Relaxed structures from a DFT study of these cases:
- H2 adsorbed on TiN(111), with a full layer of O in the places of the next N, and H on one O in three, carrying the product of O-H* + MoO2Cl2 → O-MoO2Cl* + HCl
- the reaction MoO2Cl* + H2 → MoHOCl(OH)* on TiN(111), with a full layer of O in the places of the next N, and H on one O in three, carrying the product of O-H* + MoO2Cl2 → O-MoO2Cl* + HCl
- the reaction MoO2Cl* + H2 → MoHO2* + HCl on TiN(111), with a full layer of O in the places of the next N, and H on one O in three, carrying the product of O-H* + MoO2Cl2 → O-MoO2Cl* + HCl
- the reaction MoO2Cl* + H2 → (MoO2Cl·H2)* (with its H-H bond parted) on TiN(111), with a full layer of O in the places of the next N, and H on one O in three, carrying the product of O-H* + MoO2Cl2 → O-MoO2Cl* + HCl

They can include metastable forms and reference structures, such as a clean host or a free molecule. Learned potentials proposed many of the starting structures, and made any amorphous part.

A slab (ClH5MoN36O26Ti48), relaxed in r2SCAN+rVV10 with the first 48 atoms held:
117
Lattice="10.3475 0 0 -5.1737 8.9612 0 0 0 27.5" pbc="T T F"
O 1.725 0 6
O 6.898 0 6
O -0.862 1.494 6
O 4.311 1.494 6
O 1.725 2.987 6
O 6.898 2.987 6
O -0.862 4.481 6
O 4.311 4.481 6
O -3.449 5.974 6
O 1.725 5.974 6
O -0.862 7.468 6
O 4.312 7.468 6
Ti 3.449 0 6.95
Ti 8.623 0 6.95
Ti 0.862 1.494 6.95
Ti 6.036 1.494 6.95
Ti -1.725 2.987 6.95
Ti 3.449 2.987 6.95
Ti 0.862 4.481 6.95
Ti 6.036 4.481 6.95
Ti -1.725 5.974 6.95
Ti 3.449 5.974 6.95
Ti -4.311 7.468 6.95
Ti 0.862 7.468 6.95
N 0 0 8.169
N 5.174 0 8.169
N 2.587 1.494 8.169
N 7.761 1.494 8.169
N 0 2.987 8.169
N 5.174 2.987 8.169
N -2.587 4.481 8.169
N 2.587 4.481 8.169
N 0 5.974 8.169
N 5.174 5.974 8.169
N -2.587 7.468 8.169
N 2.587 7.468 8.169
Ti 1.725 0 9.389
Ti 6.898 0 9.389
Ti -0.862 1.494 9.389
Ti 4.311 1.494 9.389
Ti 1.725 2.987 9.389
Ti 6.898 2.987 9.389
Ti -0.862 4.481 9.389
Ti 4.311 4.481 9.389
Ti -3.449 5.974 9.389
Ti 1.725 5.974 9.389
Ti -0.862 7.468 9.389
Ti 4.312 7.468 9.389
N 0.863 1.498 10.611
N 6.038 1.491 10.611
N -1.719 2.987 10.611
N 3.455 2.985 10.612
N 0.863 4.48 10.615
N 6.032 4.479 10.613
N -1.732 5.978 10.613
N 3.447 5.975 10.611
N 0.862 7.463 10.611
N 6.033 7.469 10.613
N -1.728 8.956 10.614
N 3.448 8.96 10.612
Ti -0.003 0.011 11.84
Ti 5.173 -0.001 11.831
Ti 2.585 1.492 11.842
Ti 7.761 1.502 11.816
Ti 0.002 2.989 11.849
Ti 5.187 2.97 11.838
Ti 2.593 4.468 11.824
Ti 7.757 4.474 11.846
Ti -0.017 5.975 11.825
Ti 5.173 5.972 11.835
Ti -2.601 7.467 11.837
Ti 2.581 7.469 11.847
N 4.309 1.508 13.056
N 9.481 1.49 13.069
N 1.709 2.984 13.07
N 6.885 2.99 13.056
N -0.852 4.476 13.054
N 4.308 4.481 13.074
N -3.439 5.986 13.07
N 1.727 5.98 13.064
N -0.857 7.468 13.076
N 4.303 7.453 13.054
N -3.44 8.948 13.071
N 1.725 8.951 13.051
Ti 6.026 1.447 14.192
Ti 8.593 3.018 14.189
Ti 0.901 4.539 14.25
Ti 3.486 8.914 14.242
Ti 3.494 0.061 14.251
Ti 0.904 1.428 14.261
Ti 3.372 2.999 14.259
Ti 6.071 4.543 14.253
Ti -1.693 5.898 14.255
Ti 3.456 5.979 14.338
Ti 0.849 7.469 14.338
Ti 5.967 7.474 14.253
O 2.574 7.468 15.241
O 5.186 0.002 15.266
O 10.339 0.011 15.266
O 2.592 1.491 15.256
O 2.592 4.487 15.255
O 7.757 4.461 15.261
O -0.003 5.981 15.255
O 5.17 5.967 15.257
O 7.737 1.488 15.433
O -0.002 2.991 15.364
O 5.17 2.983 15.365
O -2.585 7.464 15.387
H 5.26 2.928 16.336
H -0.126 2.965 16.335
H -2.584 7.461 16.351
Mo 7.763 1.596 17.339
O 6.336 2.408 17.788
O -1.207 2.507 17.755
Cl 2.672 8.527 18.305
H 7.47 2.334 20.678
H 8.211 2.293 20.686

A slab (ClH3MoN36O26Ti48, net moment 1 μB), relaxed in r2SCAN+rVV10 with the first 48 atoms held:
115
Lattice="10.3475 0 0 -5.1737 8.9612 0 0 0 27.5" pbc="T T F"
O 1.725 0 6
O 6.898 0 6
O -0.862 1.494 6
O 4.311 1.494 6
O 1.725 2.987 6
O 6.898 2.987 6
O -0.862 4.481 6
O 4.311 4.481 6
O -3.449 5.974 6
O 1.725 5.974 6
O -0.862 7.468 6
O 4.312 7.468 6
Ti 3.449 0 6.95
Ti 8.623 0 6.95
Ti 0.862 1.494 6.95
Ti 6.036 1.494 6.95
Ti -1.725 2.987 6.95
Ti 3.449 2.987 6.95
Ti 0.862 4.481 6.95
Ti 6.036 4.481 6.95
Ti -1.725 5.974 6.95
Ti 3.449 5.974 6.95
Ti -4.311 7.468 6.95
Ti 0.862 7.468 6.95
N 0 0 8.169
N 5.174 0 8.169
N 2.587 1.494 8.169
N 7.761 1.494 8.169
N 0 2.987 8.169
N 5.174 2.987 8.169
N -2.587 4.481 8.169
N 2.587 4.481 8.169
N 0 5.974 8.169
N 5.174 5.974 8.169
N -2.587 7.468 8.169
N 2.587 7.468 8.169
Ti 1.725 0 9.389
Ti 6.898 0 9.389
Ti -0.862 1.494 9.389
Ti 4.311 1.494 9.389
Ti 1.725 2.987 9.389
Ti 6.898 2.987 9.389
Ti -0.862 4.481 9.389
Ti 4.311 4.481 9.389
Ti -3.449 5.974 9.389
Ti 1.725 5.974 9.389
Ti -0.862 7.468 9.389
Ti 4.312 7.468 9.389
N 0.862 1.498 10.612
N 6.039 1.49 10.61
N -1.724 2.987 10.609
N 3.453 2.985 10.611
N 0.861 4.48 10.615
N 6.034 4.479 10.61
N -1.731 5.979 10.613
N 3.448 5.974 10.613
N -4.313 7.471 10.612
N 0.863 7.464 10.61
N -1.725 8.96 10.613
N 3.448 8.959 10.612
Ti -0.002 0.009 11.843
Ti 2.582 1.494 11.839
Ti 7.766 1.498 11.812
Ti -0.014 2.991 11.841
Ti 5.184 2.974 11.834
Ti -2.584 4.479 11.84
Ti 2.585 4.469 11.815
Ti -0.014 5.976 11.828
Ti 5.179 5.976 11.825
Ti -2.598 7.476 11.829
Ti 2.584 7.467 11.846
Ti 0.004 8.958 11.831
N 4.305 1.507 13.049
N 9.484 1.492 13.066
N 1.722 2.986 13.072
N 6.887 2.991 13.05
N -0.849 4.472 13.055
N 4.305 4.484 13.067
N -3.446 5.976 13.071
N 1.727 5.983 13.062
N -0.859 7.466 13.074
N 4.303 7.454 13.052
N -3.44 8.944 13.068
N 1.721 8.959 13.059
Ti 3.49 0.057 14.245
Ti 5.999 1.484 14.223
Ti 8.584 3.008 14.197
Ti 0.906 4.535 14.247
Ti -1.696 5.896 14.248
Ti 3.47 8.934 14.244
Ti 0.903 1.43 14.254
Ti 3.441 2.992 14.314
Ti 6.044 4.496 14.296
Ti 3.455 5.982 14.328
Ti 0.85 7.471 14.343
Ti 5.962 7.474 14.251
O 2.594 4.479 15.248
O -0.003 5.98 15.249
O 2.577 7.467 15.236
O 5.183 0.001 15.261
O 10.339 0.009 15.257
O 2.59 1.497 15.251
O 5.174 2.987 15.27
O 7.754 4.466 15.256
O 5.174 5.965 15.251
O 7.759 1.492 15.42
O 0.001 2.99 15.359
O -2.587 7.464 15.382
H -0.11 2.934 16.329
H -2.583 7.46 16.346
H 5.656 2.822 16.878
Mo 7.751 1.581 17.378
O 6.27 2.653 17.643
O -1.116 2.318 17.73
Cl 2.244 8.489 18.266

A slab (ClH5MoN36O26Ti48), relaxed in r2SCAN+rVV10 with the first 48 atoms held:
117
Lattice="10.3475 0 0 -5.1737 8.9612 0 0 0 27.5" pbc="T T F"
O 1.725 0 6
O 6.898 0 6
O -0.862 1.494 6
O 4.312 1.494 6
O 1.725 2.987 6
O 6.898 2.987 6
O -0.862 4.481 6
O 4.312 4.481 6
O -3.449 5.974 6
O 1.725 5.974 6
O -0.862 7.468 6
O 4.312 7.468 6
Ti 3.449 0 6.95
Ti 8.623 0 6.95
Ti 0.862 1.494 6.95
Ti 6.036 1.494 6.95
Ti -1.725 2.987 6.95
Ti 3.449 2.987 6.95
Ti 0.862 4.481 6.95
Ti 6.036 4.481 6.95
Ti -1.725 5.974 6.95
Ti 3.449 5.974 6.95
Ti -4.312 7.468 6.95
Ti 0.862 7.468 6.95
N 0 0 8.169
N 5.174 0 8.169
N 2.587 1.494 8.169
N 7.761 1.494 8.169
N 0 2.987 8.169
N 5.174 2.987 8.169
N -2.587 4.481 8.169
N 2.587 4.481 8.169
N 0 5.974 8.169
N 5.174 5.974 8.169
N -2.587 7.468 8.169
N 2.587 7.468 8.169
Ti 1.725 0 9.389
Ti 6.898 0 9.389
Ti -0.862 1.494 9.389
Ti 4.312 1.494 9.389
Ti 1.725 2.987 9.389
Ti 6.898 2.987 9.389
Ti -0.862 4.481 9.389
Ti 4.312 4.481 9.389
Ti -3.449 5.974 9.389
Ti 1.725 5.974 9.389
Ti -0.862 7.468 9.389
Ti 4.312 7.468 9.389
N 3.454 0.009 10.609
N 0.853 1.499 10.609
N 6.037 1.495 10.611
N 3.446 2.987 10.613
N 8.616 2.989 10.609
N 0.853 4.486 10.61
N 6.036 4.471 10.61
N -1.726 5.979 10.611
N 3.456 5.964 10.61
N -4.303 7.46 10.612
N 0.872 7.477 10.609
N 3.454 8.958 10.611
Ti 2.561 1.488 11.822
Ti 7.765 1.483 11.804
Ti -0.002 2.997 11.81
Ti 5.164 2.981 11.83
Ti -2.589 4.497 11.829
Ti 2.561 4.479 11.809
Ti 0.004 6.005 11.814
Ti 5.184 5.973 11.816
Ti 2.607 7.447 11.816
Ti -2.568 7.494 11.819
Ti -5.15 8.946 11.817
Ti -0.006 8.951 11.822
N 4.315 1.506 13.049
N 9.486 1.488 13.049
N 6.895 2.995 13.032
N -0.852 4.471 13.047
N 1.733 2.983 13.065
N 4.309 4.481 13.065
N -3.448 5.973 13.059
N 1.724 5.971 13.058
N -0.868 7.457 13.074
N 4.293 7.472 13.052
N -3.446 8.958 13.061
N 1.725 8.96 13.051
Ti 3.482 0.064 14.222
Ti -1.688 5.915 14.241
Ti 5.974 7.462 14.217
Ti 0.868 1.481 14.285
Ti 6.056 1.52 14.292
Ti 3.45 2.986 14.319
Ti 8.59 2.976 14.286
Ti 0.857 4.481 14.284
Ti 3.452 5.96 14.308
Ti 0.856 7.461 14.285
Ti 3.449 8.952 14.31
Ti 6.054 4.456 14.365
O 2.578 1.495 15.245
O 2.575 4.48 15.233
O 0.005 5.979 15.241
O 5.174 5.972 15.226
O 2.589 7.462 15.225
O -5.173 8.959 15.226
O 5.189 0.018 15.284
O 7.812 1.401 15.346
O -0.02 2.982 15.274
O 5.073 2.978 15.373
O -2.517 4.569 15.36
O -2.591 7.475 15.37
Mo 6.918 2.976 16.305
H -2.64 7.441 16.332
H 5.614 0.701 16.884
H -0.796 2.953 16.872
O 6.039 1.356 17.49
O -1.579 2.9 17.474
Cl 6.152 4.409 18.037
H 5.349 1.735 18.051
H -1.557 3.664 18.065
